Relaxed surfaces of LiTi2O4 (Fd-3m)

Miller indices refer to the conventional cell with roughly a = 8.4 Å. A slab's termination, or an adsorbate's site, needn't be the most stable one. Unless it was free, the lattice is the bulk crystal's, which may come from another functional.

A (100) slab (12 Li, 48 O and 24 Ti atoms, net moment 4.1 μB), relaxed in r2SCAN:
84
Lattice="8.3875 0 0 0 8.3875 0 0 0 27.2813" pbc="T T F"
Li 1.048 7.339 7.783
O 1.923 2.238 8.305
O 0.174 4.053 8.305
O 6.15 6.464 8.303
O 4.335 8.214 8.303
O 8.245 0.142 8.463
O 6.449 1.939 8.504
O 4.036 4.352 8.504
O 2.24 6.149 8.463
Ti 0.015 2.21 8.578
Ti 2.082 4.081 8.578
Ti 4.307 6.305 8.576
Ti 6.177 8.373 8.576
Li 3.177 1.08 9.3
Li 7.307 5.21 9.3
O 6.37 0.092 10.434
O 8.294 2.016 10.435
O 2.19 4.275 10.435
O 4.114 6.199 10.434
Ti 6.257 2.128 10.471
Ti 4.227 4.163 10.471
Ti 2.074 6.317 10.492
Ti 0.023 8.361 10.492
O 4.287 2.193 10.593
O 6.197 4.098 10.593
O 0.098 6.387 10.571
O 1.998 8.291 10.571
Li 1.048 3.145 11.618
Li 5.242 7.339 11.616
O 6.18 2.205 12.49
O 4.304 4.085 12.49
O 1.988 6.401 12.48
O 0.109 8.277 12.48
Ti 2.098 0.009 12.578
Ti 4.194 2.104 12.593
Ti 6.29 4.186 12.593
Ti 8.386 6.282 12.578
O 4.087 0.107 12.699
O 2.2 1.994 12.706
O 8.284 4.296 12.706
O 6.397 6.184 12.699
Li 7.337 1.048 13.641
Li 3.148 5.242 13.641
O 2.2 0.103 14.575
O 4.087 1.99 14.583
O 6.397 4.301 14.583
O 8.284 6.188 14.575
Ti 2.098 2.088 14.704
Ti 8.386 4.202 14.704
Ti 6.29 6.298 14.688
Ti 4.194 8.38 14.688
O 0.109 2.208 14.801
O 1.988 4.083 14.801
O 4.304 6.399 14.791
O 6.18 8.279 14.791
Li 5.242 3.145 15.665
Li 1.048 7.339 15.663
O 1.998 2.193 16.71
O 0.098 4.097 16.71
O 6.197 6.386 16.688
O 4.287 8.292 16.688
O 8.294 0.081 16.846
O 6.37 2.005 16.848
Ti 0.023 2.123 16.79
Ti 2.074 4.168 16.79
O 4.114 4.286 16.848
O 2.19 6.21 16.846
Ti 4.227 6.322 16.811
Ti 6.257 8.357 16.811
Li 3.177 1.017 17.981
Li 7.307 5.274 17.981
Ti 6.177 2.112 18.706
Ti 4.307 4.179 18.706
Ti 2.082 6.404 18.703
Ti 0.015 8.275 18.703
O 6.449 0.158 18.777
O 8.245 1.955 18.818
O 2.24 4.336 18.818
O 4.036 6.133 18.777
O 4.335 2.27 18.978
O 6.15 4.02 18.978
O 0.174 6.431 18.977
O 1.923 8.247 18.977
Li 1.048 3.145 19.498

A (100) slab (6 Li, 24 O and 12 Ti atoms, net moment 2.8 μB), relaxed in r2SCAN with the first 14 atoms held:
42
Lattice="5.9309 0 0 0 5.9309 0 0 0 26.3373" pbc="T T F"
Li 4.448 2.965 11.544
O 0.148 0 12.488
O 2.818 0 12.488
Ti 1.483 1.483 12.592
Ti 1.483 4.448 12.592
O 0.148 2.965 12.697
O 2.818 2.965 12.697
Li 4.448 0 13.641
O 1.483 1.63 14.585
O 1.483 4.3 14.585
Ti 0 2.965 14.689
Ti 2.965 2.965 14.689
O 4.448 1.63 14.794
O 4.448 4.3 14.794
Li 1.483 0 7.791
O 3.16 2.965 8.207
O 5.736 2.965 8.207
O 3.163 0 8.455
O 5.733 0 8.455
Ti 4.448 1.61 8.561
Ti 4.448 4.321 8.561
Li 1.483 2.965 9.312
O 4.448 1.358 10.425
O 4.448 4.572 10.425
Ti 0.028 0 10.499
Ti 2.938 0 10.499
O 1.483 1.342 10.57
O 1.483 4.588 10.57
Li 1.483 0 15.681
O 3.101 2.965 16.682
O 5.796 2.965 16.682
O 3.088 0 16.842
O 5.808 0 16.842
Ti 4.448 1.535 16.824
Ti 4.448 4.395 16.824
Li 1.483 2.965 18.043
Ti 0.082 0 18.699
Ti 2.883 0 18.699
O 4.448 1.263 18.742
O 4.448 4.668 18.742
O 1.483 1.248 18.942
O 1.483 4.683 18.942

A (111) slab (12 Li, 48 O and 24 Ti atoms, net moment 7 μB), relaxed in r2SCAN:
84
Lattice="5.9309 0 0 0 10.2726 0 0 0 29.2276" pbc="T T F"
Ti 4.448 2.567 7.597
Li 1.483 4.309 8.336
Li 4.448 9.376 8.269
O 4.448 0.968 8.555
O 3.079 3.363 8.558
O 5.817 3.363 8.558
O 1.483 0.852 8.788
O 4.448 5.981 8.783
O 1.483 6.082 8.771
O 0.07 8.518 8.768
O 2.895 8.518 8.768
Ti 0.031 6.877 9.66
Ti 2.934 6.877 9.66
Ti 1.483 9.369 9.664
Ti 0.024 1.68 9.815
Ti 2.942 1.68 9.815
Ti 4.448 4.33 9.861
O 4.448 2.573 10.775
O 1.483 7.704 10.781
O 0.164 0.061 10.94
O 2.802 0.061 10.94
O 3.09 5.248 10.938
O 5.806 5.248 10.938
O 4.448 7.501 10.928
O 1.483 2.42 10.954
Li 1.483 4.32 11.615
Li 4.448 9.372 11.576
Ti 1.483 0.851 12.178
Ti 4.448 6.008 12.162
Li 4.448 2.57 12.813
Li 1.483 7.702 12.772
O 0.148 1.622 13.466
O 2.818 1.622 13.466
O 4.448 4.462 13.452
O 3.115 6.766 13.468
O 5.781 6.766 13.468
O 1.483 9.584 13.477
O 1.483 4.281 13.588
O 4.448 9.417 13.584
Ti 1.483 2.568 14.614
Ti 0.001 5.143 14.614
Ti 2.964 5.143 14.614
Ti 4.448 7.704 14.614
Ti 0.001 10.266 14.614
Ti 2.964 10.266 14.614
O 1.483 0.855 15.64
O 4.448 5.992 15.643
O 4.448 0.675 15.776
O 0.148 3.514 15.761
O 2.818 3.514 15.761
O 1.483 5.825 15.751
O 3.115 8.643 15.76
O 5.781 8.643 15.76
Li 4.448 2.567 16.415
Li 1.483 7.707 16.455
Ti 1.483 4.285 17.05
Ti 4.448 9.401 17.066
Li 1.483 0.817 17.613
Li 4.448 6.037 17.651
O 1.483 2.716 18.273
O 0.164 5.075 18.288
O 2.802 5.075 18.288
O 4.448 7.907 18.3
O 3.09 10.161 18.29
O 5.806 10.161 18.29
O 1.483 7.705 18.447
O 4.448 2.563 18.452
Ti 4.448 0.806 19.367
Ti 0.024 3.456 19.412
Ti 2.942 3.456 19.412
Ti 1.483 6.04 19.564
Ti 0.031 8.532 19.568
Ti 2.934 8.532 19.568
O 1.483 4.284 20.439
O 4.448 9.428 20.444
O 0.07 6.891 20.46
O 2.895 6.891 20.46
O 1.483 9.327 20.456
O 3.079 1.773 20.669
O 5.817 1.773 20.669
O 4.448 4.169 20.673
Li 1.483 0.827 20.892
Li 4.448 6.033 20.958
Ti 4.448 2.57 21.631

A (311) slab (10 Li, 40 O and 20 Ti atoms, net moment 2.6 μB), relaxed in r2SCAN with the first 24 atoms held:
70
Lattice="5.9309 0 0 -2.9654 9.8353 0 0 0 27.3447" pbc="T T F"
Ti 1.483 4.918 11.87
O 0.148 6.303 12.408
O 2.818 6.303 12.408
O 1.483 1.519 12.471
O 4.448 1.43 12.66
Li -1.483 9.388 12.818
Ti 0 2.682 13.135
Ti 2.965 2.682 13.135
Ti 1.483 7.6 13.135
Li -1.483 5.812 13.451
O 1.483 3.934 13.609
O 4.448 3.845 13.798
O 0.148 8.897 13.861
O 2.818 8.897 13.861
Ti 4.448 0.447 14.399
O -0.148 1.833 14.937
O 3.113 1.833 14.937
O 1.483 6.884 15
O -1.483 6.795 15.189
Li 1.483 4.918 15.347
Ti 4.448 3.129 15.664
Ti 0 8.047 15.664
Ti 2.965 8.047 15.664
Li 1.483 1.341 15.98
O 3.18 5.564 7.291
O 4.463 0.71 7.467
O 1.491 0.618 7.644
Li 1.417 8.688 7.941
Ti -0.071 1.73 8.238
Ti 3.065 1.741 8.241
Ti -1.799 6.622 8.214
Li 1.941 4.785 8.495
O 4.475 2.965 8.601
O 1.493 2.949 8.689
O -0.208 7.89 8.67
O 3.034 8.074 8.784
Ti -1.427 9.355 9.245
O 0.148 0.914 9.901
O 2.866 0.904 9.907
O -1.478 5.925 9.965
O 1.519 5.887 10.109
Li 4.481 3.981 10.286
Ti 1.497 2.259 10.614
Ti 0.02 7.109 10.576
Ti 2.975 7.186 10.635
Li 4.464 0.421 10.989
O -1.469 8.388 11.034
O 0.152 3.544 11.341
O 2.826 3.53 11.329
O 1.449 8.311 11.251
O 1.495 9.305 16.134
O -0.116 4.484 16.297
O -1.496 9.246 16.31
O 3.144 4.407 16.445
Ti -1.545 5.819 16.935
O -0.183 7.197 17.481
O 3.085 7.229 17.502
O 4.541 2.466 17.583
O 1.525 2.308 17.746
Li 4.662 0.467 17.962
Ti 0.104 3.772 17.998
Ti -1.504 8.582 18.084
Li 1.457 6.58 18.268
Ti 3.056 3.623 18.459
O 1.532 4.738 18.713
O -1.394 4.803 18.695
O 0.011 9.707 18.725
O -2.537 9.819 19.093
Ti 1.887 1.184 19.194
O 2.827 2.566 19.971

A (310) slab (16 Li, 64 O and 32 Ti atoms, net moment 2.4 μB), relaxed in r2SCAN:
112
Lattice="8.3875 0 0 0 13.2619 0 0 0 25.4416" pbc="T T F"
O 2.47 5.616 7.331
O 5.975 5.248 7.449
O 0.258 0.766 7.806
Ti 4.286 5.758 7.851
O 3.878 0.759 8.157
Li 1.365 4.239 8.235
Ti 1.991 7.24 8.213
O 0.093 7.445 8.2
O 4.034 7.508 8.212
Ti 1.849 0.897 8.355
Li 3.834 9.581 8.619
O 6.124 2.719 8.697
O 6.401 9.462 8.75
O 2.283 2.69 8.845
O 1.931 9.144 8.812
Ti 4.318 2.485 8.925
Ti 8.277 9.275 8.939
Li 7.337 1.245 9.141
Ti 6.383 4.536 9.165
O 4.3 4.562 9.29
O 8.231 11.136 9.32
O 8.308 4.675 9.463
Li 5.415 7.961 9.53
O 4.349 11.263 9.502
Ti 6.392 11.165 9.608
Ti 4.187 13.188 9.93
Ti 8.323 6.599 10.016
O 1.961 6.724 10.029
O 2.173 0.104 10.071
O 6.36 6.407 10.064
O 6.151 13.1 10.057
O 4.084 1.871 10.678
O 0.045 8.533 10.654
Li 1.001 11.93 10.703
Ti 2.079 2.023 10.817
Li 3.125 5.258 10.795
Ti 2.08 8.627 10.773
O 4.058 8.725 10.829
O 0.121 2.048 10.865
O 6.375 4.084 11.233
Ti 8.323 3.953 11.401
Ti 4.118 10.642 11.439
O 6.179 10.719 11.406
O 1.955 3.881 11.524
O 2.152 10.47 11.466
O 8.233 5.877 11.896
O 4.271 12.533 11.881
Ti 6.252 5.902 11.987
Ti 6.251 12.656 12.049
Li 5.231 2.687 12.092
O 4.257 6.008 12.174
Li 7.314 9.255 12.164
O 8.244 12.687 12.187
Ti 8.373 1.349 12.738
O 1.958 1.494 12.741
O 6.152 7.789 12.7
Ti 4.179 7.934 12.704
O 2.182 8.047 12.66
O 6.376 1.236 12.781
Li 3.12 0.028 13.277
O 0.063 3.275 13.268
Li 1.037 6.596 13.35
O 4.051 9.858 13.254
Ti 2.057 9.889 13.393
Ti 2.058 3.381 13.455
O 4.04 3.406 13.545
O 0.077 10.013 13.56
O 6.149 5.402 13.918
Ti 4.129 5.33 14.041
O 1.985 11.826 14.036
Ti 8.312 11.903 14.002
O 6.346 12.076 13.976
O 2.181 5.199 14.209
O 8.252 0.558 14.613
Li 7.319 4.026 14.647
O 4.315 7.236 14.577
Ti 6.273 7.26 14.624
Ti 6.274 0.657 14.668
Li 5.195 10.615 14.738
O 4.239 0.75 14.787
O 8.278 7.412 14.764
O 6.155 2.559 15.413
Ti 4.129 2.684 15.426
O 2.166 2.876 15.378
O 6.367 9.179 15.371
O 1.957 9.445 15.385
Ti 8.381 9.357 15.511
Ti 2.198 11.38 15.834
Li 1.222 1.322 15.911
O 0.156 11.282 15.94
O 4.114 4.608 15.979
O 4.037 11.409 16.121
O 0.106 4.721 16.151
Ti 2.189 4.748 16.277
Li 3.143 8.038 16.3
Ti 4.083 0.009 16.503
Ti 0.124 6.798 16.516
O 6.125 0.139 16.63
O 6.477 6.593 16.597
O 1.931 6.564 16.744
O 2.207 13.083 16.692
Li 8.027 12.964 16.823
Ti 6.042 8.387 17.086
O 4.287 1.839 17.241
O 8.228 1.776 17.229
Ti 6.184 2.044 17.229
Li 5.559 5.044 17.206
O 8.071 8.524 17.285
Ti 0.092 3.526 17.591
O 4.452 8.518 17.636
O 1.781 4.035 17.993
O 6.664 3.667 18.111
